Relaxed structures: NiAl3 with Pt on 2 of 8 Ni sites

The cell and atoms relaxed within their starting symmetry. The learned potential PET-MAD chose the sites of any additives.

The crystal (Al24Ni6Pt2), relaxed in r2SCAN:
{"group": "Cc", "cell": {"a": 9.655, "b": 13.297, "c": 8.83, "beta": 123.11}, "sites": [["Al", "4a", 0.0801, 0.042, 0.5532], ["Al", "4a", 0.0921, 0.4535, 0.0641], ["Al", "4a", 0.169, 0.2091, 0.4461], ["Al", "4a", 0.1698, 0.2821, 0.9487], ["Al", "4a", 0.271, 0.0435, 0.9345], ["Al", "4a", 0.2798, 0.1279, 0.2476], ["Al", "4a", 0.283, 0.4556, 0.449], ["Al", "4a", 0.2934, 0.3698, 0.751], ["Al", "4a", 0.4557, 0.3793, 0.2497], ["Al", "4a", 0.4605, 0.1281, 0.7509], ["Al", "4a", 0.4717, 0.2885, 0.5558], ["Al", "4a", 0.472, 0.216, 0.0493], ["Ni", "4a", 0.0279, 0.06, 0.2502], ["Ni", "4a", 0.2237, 0.1899, 0.748], ["Ni", "4a", 0.2246, 0.3079, 0.2522], ["Pt", "4a", 0.0255, 0.4384, 0.7494]]}
